Relaxed structures from a DFT study of an adlayer of N(CH3)2 on Al-terminated Al3Ta(110)

They can include metastable forms and reference structures, such as a clean host or a free molecule. Learned potentials proposed many of the starting structures, and made any amorphous part.

A slab (Al66C2H6NTa18), relaxed in rev-vdW-DF2 with the first 48 atoms held:
93
Lattice="10.8783 0 0 -2.7196 12.8247 0 0 0 25" pbc="T T F"
Al 1.36 2.138 6
Al 4.079 2.138 6
Al 6.799 2.138 6
Al 9.518 2.138 6
Al -1.36 6.412 6
Al 1.36 6.412 6
Al 4.079 6.412 6
Al 6.799 6.412 6
Al -1.36 10.687 6
Al 1.36 10.687 6
Al 4.079 10.687 6
Al 6.799 10.687 6
Al 0 0 7.36
Ta 2.72 0 7.36
Al 5.439 0 7.36
Ta 8.159 0 7.36
Ta 0 4.275 7.36
Al 2.72 4.275 7.36
Ta 5.439 4.275 7.36
Al 8.159 4.275 7.36
Al 0 8.55 7.36
Ta 2.72 8.55 7.36
Al 5.439 8.55 7.36
Ta 8.159 8.55 7.36
Al 1.36 2.138 8.72
Al 4.079 2.138 8.72
Al 6.799 2.138 8.72
Al 9.518 2.138 8.72
Al -1.36 6.412 8.72
Al 1.36 6.412 8.72
Al 4.079 6.412 8.72
Al 6.799 6.412 8.72
Al -1.36 10.687 8.72
Al 1.36 10.687 8.72
Al 4.079 10.687 8.72
Al 6.799 10.687 8.72
Ta 0 0 10.079
Al 2.72 0 10.079
Ta 5.439 0 10.079
Al 8.159 0 10.079
Al 0 4.275 10.079
Ta 2.72 4.275 10.079
Al 5.439 4.275 10.079
Ta 8.159 4.275 10.079
Ta 0 8.55 10.079
Al 2.72 8.55 10.079
Ta 5.439 8.55 10.079
Al 8.159 8.55 10.079
Al 1.362 2.14 11.408
Al 4.08 2.137 11.412
Al 6.798 2.138 11.41
Al 9.516 2.141 11.408
Al -1.354 6.412 11.439
Al 1.354 6.414 11.439
Al 4.074 6.414 11.42
Al 6.804 6.414 11.422
Al -1.362 10.688 11.408
Al 1.363 10.688 11.408
Al 4.082 10.688 11.413
Al 6.797 10.688 11.411
Ta 0.002 4.266 12.737
Ta 8.156 0 12.786
Ta 5.437 4.27 12.795
Ta 2.721 8.549 12.786
Ta 8.159 8.548 12.787
Ta 0.004 12.815 12.795
Al 0 8.545 12.914
Al 5.443 0 12.997
Al 10.876 -0.001 12.998
Al 2.708 4.294 13.026
Al 8.171 4.296 13.025
Al 5.44 8.546 13.003
Al 1.349 2.142 14.038
Al 4.074 2.137 14.046
Al 6.807 2.141 14.046
Al 9.529 2.145 14.037
Al -1.369 10.684 14.043
Al 1.367 10.685 14.044
Al 4.083 10.683 14.047
Al 6.8 10.682 14.047
Al 4.083 6.428 14.066
Al 6.796 6.428 14.066
Al -1.346 6.426 14.175
Al 1.348 6.43 14.172
N 0.003 6.569 15.675
H -0.015 8.687 15.841
H 0.018 4.47 16.008
C -0.002 7.801 16.489
C 0.013 5.402 16.589
H -0.894 7.834 17.139
H 0.898 7.85 17.127
H -0.88 5.412 17.239
H 0.909 5.424 17.233

A slab (Al66C2H6NTa18), relaxed in rev-vdW-DF2 with the first 48 atoms held:
93
Lattice="10.8783 0 0 -2.7196 12.8247 0 0 0 25" pbc="T T F"
Al 1.36 2.138 6
Al 4.079 2.138 6
Al 6.799 2.138 6
Al 9.518 2.138 6
Al -1.36 6.412 6
Al 1.36 6.412 6
Al 4.079 6.412 6
Al 6.799 6.412 6
Al -1.36 10.687 6
Al 1.36 10.687 6
Al 4.079 10.687 6
Al 6.799 10.687 6
Al 0 0 7.36
Ta 2.72 0 7.36
Al 5.439 0 7.36
Ta 8.159 0 7.36
Ta 0 4.275 7.36
Al 2.72 4.275 7.36
Ta 5.439 4.275 7.36
Al 8.159 4.275 7.36
Al 0 8.55 7.36
Ta 2.72 8.55 7.36
Al 5.439 8.55 7.36
Ta 8.159 8.55 7.36
Al 1.36 2.138 8.72
Al 4.079 2.138 8.72
Al 6.799 2.138 8.72
Al 9.518 2.138 8.72
Al -1.36 6.412 8.72
Al 1.36 6.412 8.72
Al 4.079 6.412 8.72
Al 6.799 6.412 8.72
Al -1.36 10.687 8.72
Al 1.36 10.687 8.72
Al 4.079 10.687 8.72
Al 6.799 10.687 8.72
Ta 0 0 10.079
Al 2.72 0 10.079
Ta 5.439 0 10.079
Al 8.159 0 10.079
Al 0 4.275 10.079
Ta 2.72 4.275 10.079
Al 5.439 4.275 10.079
Ta 8.159 4.275 10.079
Ta 0 8.55 10.079
Al 2.72 8.55 10.079
Ta 5.439 8.55 10.079
Al 8.159 8.55 10.079
Al 1.362 2.136 11.411
Al 4.077 2.137 11.413
Al 6.796 2.136 11.407
Al 9.521 2.137 11.408
Al 1.355 6.411 11.421
Al 4.085 6.41 11.421
Al 6.805 6.411 11.44
Al 9.513 6.412 11.438
Al -1.357 10.684 11.408
Al 1.361 10.687 11.41
Al 4.079 10.688 11.412
Al 6.797 10.684 11.408
Ta 8.158 8.558 12.738
Ta 2.723 0 12.786
Ta 8.155 0.01 12.795
Ta 0.001 4.276 12.787
Ta 5.439 4.276 12.786
Ta 2.722 8.555 12.795
Al 8.16 4.28 12.915
Al 0.003 0.001 12.998
Al 5.436 0 12.997
Al 2.72 4.278 13.003
Al -0.012 8.528 13.025
Al 5.452 8.53 13.027
Al 1.36 2.143 14.046
Al 4.077 2.142 14.047
Al 6.793 2.139 14.044
Al 9.528 2.141 14.043
Al -1.369 10.68 14.036
Al 1.352 10.684 14.046
Al 4.086 10.688 14.046
Al 6.811 10.683 14.038
Al 1.364 6.396 14.067
Al 4.077 6.396 14.066
Al 6.812 6.395 14.174
Al 9.505 6.397 14.175
N 8.158 6.251 15.677
H 8.165 4.132 15.839
H 8.152 8.349 16.014
C 8.159 5.018 16.49
C 8.154 7.416 16.593
H 7.26 4.974 17.129
H 9.053 4.98 17.137
H 7.259 7.395 17.24
H 9.049 7.401 17.241

A slab (Al66C4H12N2Ta18), relaxed in rev-vdW-DF2 with the first 48 atoms held:
102
Lattice="10.8783 0 0 -2.7196 12.8247 0 0 0 25" pbc="T T F"
Al 1.36 2.138 6
Al 4.079 2.138 6
Al 6.799 2.138 6
Al 9.518 2.138 6
Al -1.36 6.412 6
Al 1.36 6.412 6
Al 4.079 6.412 6
Al 6.799 6.412 6
Al -1.36 10.687 6
Al 1.36 10.687 6
Al 4.079 10.687 6
Al 6.799 10.687 6
Al 0 0 7.36
Ta 2.72 0 7.36
Al 5.439 0 7.36
Ta 8.159 0 7.36
Ta 0 4.275 7.36
Al 2.72 4.275 7.36
Ta 5.439 4.275 7.36
Al 8.159 4.275 7.36
Al 0 8.55 7.36
Ta 2.72 8.55 7.36
Al 5.439 8.55 7.36
Ta 8.159 8.55 7.36
Al 1.36 2.138 8.72
Al 4.079 2.138 8.72
Al 6.799 2.138 8.72
Al 9.518 2.138 8.72
Al -1.36 6.412 8.72
Al 1.36 6.412 8.72
Al 4.079 6.412 8.72
Al 6.799 6.412 8.72
Al -1.36 10.687 8.72
Al 1.36 10.687 8.72
Al 4.079 10.687 8.72
Al 6.799 10.687 8.72
Ta 0 0 10.079
Al 2.72 0 10.079
Ta 5.439 0 10.079
Al 8.159 0 10.079
Al 0 4.275 10.079
Ta 2.72 4.275 10.079
Al 5.439 4.275 10.079
Ta 8.159 4.275 10.079
Ta 0 8.55 10.079
Al 2.72 8.55 10.079
Ta 5.439 8.55 10.079
Al 8.159 8.55 10.079
Al 1.368 2.139 11.417
Al 4.084 2.135 11.441
Al 6.794 2.137 11.439
Al 9.51 2.14 11.416
Al -1.355 6.412 11.439
Al 1.355 6.415 11.441
Al 4.072 6.411 11.416
Al 6.808 6.41 11.417
Al -1.363 10.689 11.407
Al 1.36 10.687 11.402
Al 4.083 10.686 11.407
Al 6.799 10.687 11.411
Ta 0.002 4.269 12.739
Ta 5.438 4.281 12.739
Ta 8.156 0 12.784
Ta 8.162 8.55 12.784
Ta 2.718 8.56 12.792
Ta 0.003 12.814 12.792
Al 5.442 0.006 12.912
Al -0.002 8.544 12.912
Al 10.875 0.005 12.997
Al 2.72 4.275 13.049
Al 8.159 4.275 13.042
Al 5.443 8.544 12.997
Al -1.373 10.689 14.04
Al 1.36 10.687 14.034
Al 4.094 10.686 14.04
Al 6.8 10.687 14.044
Al 1.351 2.129 14.053
Al 9.529 2.13 14.052
Al 4.09 6.42 14.053
Al 6.79 6.42 14.052
Al 4.089 2.124 14.172
Al 6.788 2.128 14.171
Al -1.347 6.421 14.171
Al 1.351 6.426 14.173
N 5.439 1.974 15.673
N 0.001 6.575 15.673
H -0.006 8.694 15.831
H 2.728 12.68 15.83
H 5.433 4.072 16.014
H 0.009 4.478 16.013
C 5.443 0.74 16.482
C -0.005 7.809 16.483
C 5.437 3.137 16.592
C 0.002 5.412 16.591
H 4.545 0.691 17.124
H 6.338 0.699 17.128
H -0.903 7.85 17.125
H 0.89 7.857 17.128
H 4.543 3.115 17.241
H 6.334 3.123 17.238
H -0.897 5.424 17.234
H 0.893 5.435 17.244

A slab (Al66C4H12N2Ta18), relaxed in rev-vdW-DF2 with the first 48 atoms held:
102
Lattice="10.8783 0 0 -2.7196 12.8247 0 0 0 25" pbc="T T F"
Al 1.36 2.138 6
Al 4.079 2.138 6
Al 6.799 2.138 6
Al 9.518 2.138 6
Al -1.36 6.412 6
Al 1.36 6.412 6
Al 4.079 6.412 6
Al 6.799 6.412 6
Al -1.36 10.687 6
Al 1.36 10.687 6
Al 4.079 10.687 6
Al 6.799 10.687 6
Al 0 0 7.36
Ta 2.72 0 7.36
Al 5.439 0 7.36
Ta 8.159 0 7.36
Ta 0 4.275 7.36
Al 2.72 4.275 7.36
Ta 5.439 4.275 7.36
Al 8.159 4.275 7.36
Al 0 8.55 7.36
Ta 2.72 8.55 7.36
Al 5.439 8.55 7.36
Ta 8.159 8.55 7.36
Al 1.36 2.138 8.72
Al 4.079 2.138 8.72
Al 6.799 2.138 8.72
Al 9.518 2.138 8.72
Al -1.36 6.412 8.72
Al 1.36 6.412 8.72
Al 4.079 6.412 8.72
Al 6.799 6.412 8.72
Al -1.36 10.687 8.72
Al 1.36 10.687 8.72
Al 4.079 10.687 8.72
Al 6.799 10.687 8.72
Ta 0 0 10.079
Al 2.72 0 10.079
Ta 5.439 0 10.079
Al 8.159 0 10.079
Al 0 4.275 10.079
Ta 2.72 4.275 10.079
Al 5.439 4.275 10.079
Ta 8.159 4.275 10.079
Ta 0 8.55 10.079
Al 2.72 8.55 10.079
Ta 5.439 8.55 10.079
Al 8.159 8.55 10.079
Al 1.361 2.14 11.407
Al 4.077 2.14 11.408
Al 6.8 2.14 11.408
Al 9.517 2.14 11.408
Al -1.358 6.416 11.443
Al 1.358 6.417 11.444
Al 4.081 6.416 11.443
Al 6.797 6.417 11.444
Al -1.359 10.689 11.408
Al 1.361 10.689 11.407
Al 4.08 10.689 11.408
Al 6.8 10.689 11.407
Ta -0.001 4.262 12.748
Ta 5.439 4.262 12.748
Ta 2.721 8.548 12.78
Ta 8.16 8.548 12.78
Ta 0.001 12.815 12.791
Ta 5.44 12.815 12.791
Al 0.001 8.545 12.912
Al 5.44 8.545 12.912
Al 0.001 -0.001 12.994
Al 2.721 12.823 12.994
Al 2.72 4.311 13.061
Al 8.159 4.312 13.061
Al 1.357 2.142 14.034
Al 4.083 2.142 14.034
Al 6.796 2.142 14.034
Al 9.522 2.142 14.034
Al -1.365 10.68 14.04
Al 1.367 10.68 14.04
Al 4.074 10.679 14.04
Al 6.806 10.68 14.04
Al -1.349 6.45 14.182
Al 1.35 6.45 14.183
Al 4.09 6.45 14.182
Al 6.789 6.45 14.183
N 0 6.572 15.685
N 5.439 6.572 15.685
H 0.004 8.69 15.86
H 5.446 8.69 15.86
H -0.005 4.472 16.003
H 5.437 4.472 16.003
C 0 7.799 16.504
C 5.439 7.799 16.504
C -0.001 5.401 16.59
C 5.436 5.401 16.59
H -0.897 7.84 17.147
H 4.539 7.841 17.144
H -0.895 5.414 17.241
H 0.895 5.41 17.237
H 4.54 5.413 17.237
H 6.33 5.412 17.241
H 0.896 7.836 17.151
H 6.332 7.835 17.154

A slab (Al66C4H12N2Ta18), relaxed in rev-vdW-DF2 with the first 48 atoms held:
102
Lattice="10.8783 0 0 -2.7196 12.8247 0 0 0 25" pbc="T T F"
Al 1.36 2.138 6
Al 4.079 2.138 6
Al 6.799 2.138 6
Al 9.518 2.138 6
Al -1.36 6.412 6
Al 1.36 6.412 6
Al 4.079 6.412 6
Al 6.799 6.412 6
Al -1.36 10.687 6
Al 1.36 10.687 6
Al 4.079 10.687 6
Al 6.799 10.687 6
Al 0 0 7.36
Ta 2.72 0 7.36
Al 5.439 0 7.36
Ta 8.159 0 7.36
Ta 0 4.275 7.36
Al 2.72 4.275 7.36
Ta 5.439 4.275 7.36
Al 8.159 4.275 7.36
Al 0 8.55 7.36
Ta 2.72 8.55 7.36
Al 5.439 8.55 7.36
Ta 8.159 8.55 7.36
Al 1.36 2.138 8.72
Al 4.079 2.138 8.72
Al 6.799 2.138 8.72
Al 9.518 2.138 8.72
Al -1.36 6.412 8.72
Al 1.36 6.412 8.72
Al 4.079 6.412 8.72
Al 6.799 6.412 8.72
Al -1.36 10.687 8.72
Al 1.36 10.687 8.72
Al 4.079 10.687 8.72
Al 6.799 10.687 8.72
Ta 0 0 10.079
Al 2.72 0 10.079
Ta 5.439 0 10.079
Al 8.159 0 10.079
Al 0 4.275 10.079
Ta 2.72 4.275 10.079
Al 5.439 4.275 10.079
Ta 8.159 4.275 10.079
Ta 0 8.55 10.079
Al 2.72 8.55 10.079
Ta 5.439 8.55 10.079
Al 8.159 8.55 10.079
Al 1.355 2.14 11.42
Al 4.083 2.143 11.419
Al 6.809 2.14 11.44
Al 9.512 2.14 11.433
Al 1.365 6.415 11.421
Al 4.082 6.414 11.434
Al 6.79 6.416 11.439
Al 9.515 6.415 11.416
Al -1.357 10.686 11.412
Al 1.357 10.69 11.409
Al 4.075 10.693 11.4
Al 6.804 10.688 11.402
Ta 5.441 4.269 12.739
Ta 5.446 12.802 12.74
Ta 0 4.269 12.791
Ta 8.16 8.535 12.796
Ta 2.712 8.553 12.779
Ta -0.001 12.819 12.79
Al 8.15 4.287 12.934
Al 5.434 8.545 12.905
Al 5.451 0.023 13.019
Al 10.874 0.012 13.014
Al 2.733 4.294 13.029
Al 0.001 8.544 12.996
Al -1.362 10.682 14.045
Al 1.366 10.685 14.041
Al 4.081 10.689 14.025
Al 6.799 10.687 14.03
Al 1.378 2.154 14.061
Al 4.096 2.165 14.056
Al -1.355 6.423 14.062
Al 1.355 6.425 14.062
Al 9.515 2.142 14.152
Al 6.814 2.159 14.172
Al 4.075 6.44 14.156
Al 6.76 6.412 14.183
N 8.194 2.265 15.666
N 5.391 6.601 15.676
H 5.477 8.721 15.802
H 8.198 4.378 15.885
H 8.154 0.16 15.96
H 5.319 4.514 16.058
C 8.262 3.474 16.508
C 5.395 7.848 16.465
C 8.191 1.081 16.558
C 5.288 5.462 16.614
H 9.213 3.506 17.068
H 4.463 7.943 17.051
H 7.313 1.107 17.228
H 9.103 1.062 17.183
H 7.432 3.488 17.235
H 4.339 5.51 17.179
H 6.252 7.862 17.162
H 6.119 5.483 17.34

A slab (Al66C4H12N2Ta18), relaxed in rev-vdW-DF2 with the first 48 atoms held:
102
Lattice="10.8783 0 0 -2.7196 12.8247 0 0 0 25" pbc="T T F"
Al 1.36 2.138 6
Al 4.079 2.138 6
Al 6.799 2.138 6
Al 9.518 2.138 6
Al -1.36 6.412 6
Al 1.36 6.412 6
Al 4.079 6.412 6
Al 6.799 6.412 6
Al -1.36 10.687 6
Al 1.36 10.687 6
Al 4.079 10.687 6
Al 6.799 10.687 6
Al 0 0 7.36
Ta 2.72 0 7.36
Al 5.439 0 7.36
Ta 8.159 0 7.36
Ta 0 4.275 7.36
Al 2.72 4.275 7.36
Ta 5.439 4.275 7.36
Al 8.159 4.275 7.36
Al 0 8.55 7.36
Ta 2.72 8.55 7.36
Al 5.439 8.55 7.36
Ta 8.159 8.55 7.36
Al 1.36 2.138 8.72
Al 4.079 2.138 8.72
Al 6.799 2.138 8.72
Al 9.518 2.138 8.72
Al -1.36 6.412 8.72
Al 1.36 6.412 8.72
Al 4.079 6.412 8.72
Al 6.799 6.412 8.72
Al -1.36 10.687 8.72
Al 1.36 10.687 8.72
Al 4.079 10.687 8.72
Al 6.799 10.687 8.72
Ta 0 0 10.079
Al 2.72 0 10.079
Ta 5.439 0 10.079
Al 8.159 0 10.079
Al 0 4.275 10.079
Ta 2.72 4.275 10.079
Al 5.439 4.275 10.079
Ta 8.159 4.275 10.079
Ta 0 8.55 10.079
Al 2.72 8.55 10.079
Ta 5.439 8.55 10.079
Al 8.159 8.55 10.079
Al 1.367 2.137 11.438
Al 4.071 2.14 11.438
Al 6.79 2.139 11.416
Al 9.526 2.138 11.416
Al 1.352 6.412 11.416
Al 4.088 6.411 11.416
Al 6.807 6.41 11.438
Al 9.511 6.412 11.438
Al -1.36 10.687 11.402
Al 1.363 10.69 11.407
Al 4.079 10.687 11.411
Al 6.796 10.685 11.407
Ta 8.155 8.558 12.737
Ta 0.003 12.817 12.737
Ta 8.153 0.004 12.801
Ta 0 4.275 12.782
Ta 5.439 4.275 12.783
Ta 2.725 8.545 12.801
Al 2.719 4.275 12.912
Al 8.16 4.275 12.912
Al 0.015 0.023 13.02
Al 5.424 0.018 13.021
Al -0.015 8.527 13.02
Al 5.454 8.532 13.021
Al -1.36 10.687 14.021
Al 1.342 10.687 14.033
Al 4.079 10.687 14.042
Al 6.817 10.688 14.033
Al 6.794 2.154 14.059
Al 9.523 2.156 14.059
Al 1.356 6.393 14.059
Al 4.084 6.396 14.059
Al 1.369 2.16 14.167
Al 4.065 2.159 14.167
Al 6.813 6.391 14.167
Al 9.509 6.389 14.167
N 2.716 2.292 15.671
N 8.161 6.257 15.671
H 8.154 4.14 15.849
H 2.717 4.41 15.849
H 2.717 0.192 15.991
H 8.169 8.358 15.991
C 2.716 3.519 16.492
C 8.159 5.031 16.492
C 2.716 1.121 16.577
C 8.165 7.429 16.577
H 1.818 3.555 17.135
H 3.611 3.555 17.138
H 7.264 4.998 17.139
H 9.057 4.991 17.135
H 1.821 1.132 17.225
H 3.611 1.132 17.225
H 7.27 7.421 17.225
H 9.061 7.414 17.225

A slab (Al66C6H18N3Ta18), relaxed in rev-vdW-DF2 with the first 48 atoms held:
111
Lattice="10.8783 0 0 -2.7196 12.8247 0 0 0 25" pbc="T T F"
Al 1.36 2.138 6
Al 4.079 2.138 6
Al 6.799 2.138 6
Al 9.518 2.138 6
Al -1.36 6.412 6
Al 1.36 6.412 6
Al 4.079 6.412 6
Al 6.799 6.412 6
Al -1.36 10.687 6
Al 1.36 10.687 6
Al 4.079 10.687 6
Al 6.799 10.687 6
Al 0 0 7.36
Ta 2.72 0 7.36
Al 5.439 0 7.36
Ta 8.159 0 7.36
Ta 0 4.275 7.36
Al 2.72 4.275 7.36
Ta 5.439 4.275 7.36
Al 8.159 4.275 7.36
Al 0 8.55 7.36
Ta 2.72 8.55 7.36
Al 5.439 8.55 7.36
Ta 8.159 8.55 7.36
Al 1.36 2.138 8.72
Al 4.079 2.138 8.72
Al 6.799 2.138 8.72
Al 9.518 2.138 8.72
Al -1.36 6.412 8.72
Al 1.36 6.412 8.72
Al 4.079 6.412 8.72
Al 6.799 6.412 8.72
Al -1.36 10.687 8.72
Al 1.36 10.687 8.72
Al 4.079 10.687 8.72
Al 6.799 10.687 8.72
Ta 0 0 10.079
Al 2.72 0 10.079
Ta 5.439 0 10.079
Al 8.159 0 10.079
Al 0 4.275 10.079
Ta 2.72 4.275 10.079
Al 5.439 4.275 10.079
Ta 8.159 4.275 10.079
Ta 0 8.55 10.079
Al 2.72 8.55 10.079
Ta 5.439 8.55 10.079
Al 8.159 8.55 10.079
Al 1.353 2.14 11.411
Al 4.086 2.138 11.415
Al 6.804 2.14 11.434
Al 9.507 2.142 11.438
Al -1.349 6.412 11.409
Al 1.367 6.408 11.441
Al 4.072 6.413 11.437
Al 6.788 6.416 11.408
Al -1.366 10.69 11.436
Al 1.352 10.687 11.417
Al 4.087 10.689 11.413
Al 6.808 10.689 11.441
Ta 8.165 8.529 12.741
Ta 2.718 8.556 12.737
Ta 5.443 12.819 12.737
Ta 2.716 0.005 12.795
Ta -0.001 4.26 12.79
Ta 5.431 4.279 12.774
Al 10.866 0.008 12.935
Al 2.719 4.275 12.913
Al 8.152 4.275 12.903
Al 5.455 0.018 13.022
Al 0.007 8.546 13.039
Al 5.438 8.552 13.037
Al 6.799 6.399 14.038
Al 9.518 6.401 14.043
Al 1.382 10.697 14.047
Al 4.089 10.708 14.039
Al 1.355 2.149 14.052
Al 4.08 2.152 14.054
Al 9.476 2.141 14.175
Al 6.789 2.171 14.15
Al 1.369 6.392 14.167
Al 4.067 6.396 14.163
Al -1.361 10.692 14.152
Al 6.814 10.7 14.17
N 8.108 2.322 15.673
N 2.721 6.255 15.672
N 8.194 10.816 15.669
H 2.72 4.138 15.848
H 8.191 4.44 15.814
H 0.034 0.104 15.888
H 8.039 0.232 16.039
H 2.722 8.356 15.989
H 8.162 8.711 15.959
C 8.112 3.562 16.47
C 2.721 5.029 16.492
C 8.26 12.024 16.511
C 8.007 1.176 16.602
C 2.722 7.427 16.577
C 8.197 9.631 16.558
H 7.181 3.653 17.059
H 1.825 4.991 17.138
H 3.619 4.99 17.135
H -1.664 12.062 17.068
H 7.058 1.217 17.168
H 8.97 3.571 17.166
H 1.828 7.417 17.226
H 3.618 7.416 17.224
H -1.767 9.614 17.18
H 7.322 9.652 17.232
H 7.432 12.034 17.24
H 8.839 1.194 17.328

A slab (Al66C6H18N3Ta18), relaxed in rev-vdW-DF2 with the first 48 atoms held:
111
Lattice="10.8783 0 0 -2.7196 12.8247 0 0 0 25" pbc="T T F"
Al 1.36 2.138 6
Al 4.079 2.138 6
Al 6.799 2.138 6
Al 9.518 2.138 6
Al -1.36 6.412 6
Al 1.36 6.412 6
Al 4.079 6.412 6
Al 6.799 6.412 6
Al -1.36 10.687 6
Al 1.36 10.687 6
Al 4.079 10.687 6
Al 6.799 10.687 6
Al 0 0 7.36
Ta 2.72 0 7.36
Al 5.439 0 7.36
Ta 8.159 0 7.36
Ta 0 4.275 7.36
Al 2.72 4.275 7.36
Ta 5.439 4.275 7.36
Al 8.159 4.275 7.36
Al 0 8.55 7.36
Ta 2.72 8.55 7.36
Al 5.439 8.55 7.36
Ta 8.159 8.55 7.36
Al 1.36 2.138 8.72
Al 4.079 2.138 8.72
Al 6.799 2.138 8.72
Al 9.518 2.138 8.72
Al -1.36 6.412 8.72
Al 1.36 6.412 8.72
Al 4.079 6.412 8.72
Al 6.799 6.412 8.72
Al -1.36 10.687 8.72
Al 1.36 10.687 8.72
Al 4.079 10.687 8.72
Al 6.799 10.687 8.72
Ta 0 0 10.079
Al 2.72 0 10.079
Ta 5.439 0 10.079
Al 8.159 0 10.079
Al 0 4.275 10.079
Ta 2.72 4.275 10.079
Al 5.439 4.275 10.079
Ta 8.159 4.275 10.079
Ta 0 8.55 10.079
Al 2.72 8.55 10.079
Ta 5.439 8.55 10.079
Al 8.159 8.55 10.079
Al 1.356 2.141 11.415
Al 4.084 2.141 11.416
Al 6.807 2.14 11.435
Al 9.512 2.141 11.436
Al -1.356 6.413 11.399
Al 1.36 6.413 11.406
Al 4.08 6.416 11.405
Al 6.794 6.416 11.399
Al -1.364 10.692 11.438
Al 1.364 10.693 11.436
Al 4.076 10.696 11.449
Al 6.802 10.694 11.449
Ta 2.718 8.533 12.739
Ta 8.159 8.52 12.749
Ta 5.441 12.823 12.738
Ta 0.002 4.265 12.786
Ta 5.439 4.265 12.786
Ta -0.001 12.818 12.783
Al 5.449 0.016 12.935
Al 10.869 0.012 12.939
Al 8.159 4.272 12.897
Al 2.72 4.263 12.993
Al 0.005 8.573 13.039
Al 5.434 8.594 13.06
Al -1.352 6.412 14.022
Al 1.368 6.407 14.028
Al 4.075 6.408 14.025
Al 6.788 6.413 14.019
Al 1.369 2.143 14.057
Al 4.07 2.143 14.058
Al 6.819 2.154 14.168
Al 9.5 2.152 14.168
Al -1.368 10.707 14.156
Al 1.366 10.712 14.155
Al 4.076 10.742 14.188
Al 6.804 10.737 14.189
N 8.16 2.373 15.68
N 2.681 10.809 15.675
N 8.196 10.807 15.679
H 8.163 4.496 15.756
H 0.058 0.093 15.915
H 5.377 0.094 15.918
H 2.726 8.702 15.939
H 8.153 8.701 15.95
H 8.158 0.299 16.12
C 8.161 3.637 16.439
C 2.675 9.615 16.548
C 2.593 12.007 16.529
C 8.282 12.007 16.529
C 8.202 9.616 16.556
C 8.158 1.262 16.652
H 7.263 3.707 17.079
H 9.058 3.704 17.081
H -1.635 12.031 17.076
H 1.632 12.027 17.076
H -1.755 9.586 17.167
H 1.753 9.583 17.158
H 3.542 9.634 17.235
H 7.335 9.636 17.241
H 7.265 1.318 17.3
H 9.05 1.316 17.301
H 3.411 12.016 17.27
H 7.463 12.018 17.269

A slab (Al66C6H18N3Ta18), relaxed in rev-vdW-DF2 with the first 48 atoms held:
111
Lattice="10.8783 0 0 -2.7196 12.8247 0 0 0 25" pbc="T T F"
Al 1.36 2.138 6
Al 4.079 2.138 6
Al 6.799 2.138 6
Al 9.518 2.138 6
Al -1.36 6.412 6
Al 1.36 6.412 6
Al 4.079 6.412 6
Al 6.799 6.412 6
Al -1.36 10.687 6
Al 1.36 10.687 6
Al 4.079 10.687 6
Al 6.799 10.687 6
Al 0 0 7.36
Ta 2.72 0 7.36
Al 5.439 0 7.36
Ta 8.159 0 7.36
Ta 0 4.275 7.36
Al 2.72 4.275 7.36
Ta 5.439 4.275 7.36
Al 8.159 4.275 7.36
Al 0 8.55 7.36
Ta 2.72 8.55 7.36
Al 5.439 8.55 7.36
Ta 8.159 8.55 7.36
Al 1.36 2.138 8.72
Al 4.079 2.138 8.72
Al 6.799 2.138 8.72
Al 9.518 2.138 8.72
Al -1.36 6.412 8.72
Al 1.36 6.412 8.72
Al 4.079 6.412 8.72
Al 6.799 6.412 8.72
Al -1.36 10.687 8.72
Al 1.36 10.687 8.72
Al 4.079 10.687 8.72
Al 6.799 10.687 8.72
Ta 0 0 10.079
Al 2.72 0 10.079
Ta 5.439 0 10.079
Al 8.159 0 10.079
Al 0 4.275 10.079
Ta 2.72 4.275 10.079
Al 5.439 4.275 10.079
Ta 8.159 4.275 10.079
Ta 0 8.55 10.079
Al 2.72 8.55 10.079
Ta 5.439 8.55 10.079
Al 8.159 8.55 10.079
Al 1.357 2.141 11.415
Al 4.083 2.145 11.416
Al 6.808 2.141 11.436
Al 9.508 2.14 11.433
Al 1.363 6.413 11.421
Al 4.082 6.417 11.426
Al 6.785 6.42 11.437
Al 9.516 6.416 11.414
Al -1.363 10.688 11.429
Al 1.355 10.692 11.419
Al 4.083 10.694 11.411
Al 6.815 10.689 11.436
Ta 5.433 4.272 12.73
Ta 8.161 8.527 12.744
Ta 5.45 12.799 12.745
Ta -0.003 4.252 12.799
Ta 2.713 8.548 12.78
Ta 0.005 12.823 12.781
Al 0.001 0.009 12.922
Al 8.14 4.288 12.929
Al 5.445 8.566 12.921
Al 5.456 0.017 13.025
Al 2.73 4.289 13.017
Al -0.008 8.556 13.019
Al 4.093 2.158 14.047
Al 9.504 6.428 14.05
Al 4.09 10.704 14.044
Al 1.378 2.15 14.054
Al 1.339 6.422 14.06
Al 4.063 6.437 14.131
Al -1.341 10.703 14.134
Al 1.38 10.699 14.055
Al 9.484 2.126 14.161
Al 6.794 2.169 14.154
Al 6.757 6.415 14.177
Al 6.843 10.69 14.178
N 8.143 2.292 15.669
N 5.355 6.586 15.664
N 8.245 10.846 15.667
H 5.467 8.7 15.84
H 0 0.135 15.854
H 8.182 4.41 15.853
H 8.062 0.197 16.01
H 5.288 4.493 16.012
H 8.282 8.749 16.004
C 8.221 3.514 16.491
C 5.298 7.816 16.473
C 8.315 12.071 16.483
C 8.042 1.135 16.585
C 5.227 5.432 16.581
C 8.351 9.685 16.578
H 4.31 7.925 16.957
H -1.575 12.164 16.97
H 9.167 3.539 17.062
H 4.256 5.462 17.11
H -1.56 9.699 17.115
H 7.098 1.178 17.159
H 7.383 3.553 17.207
H 8.879 1.137 17.304
H 6.03 5.452 17.339
H 6.071 7.795 17.262
H 7.542 9.71 17.329
H 7.541 12.054 17.27
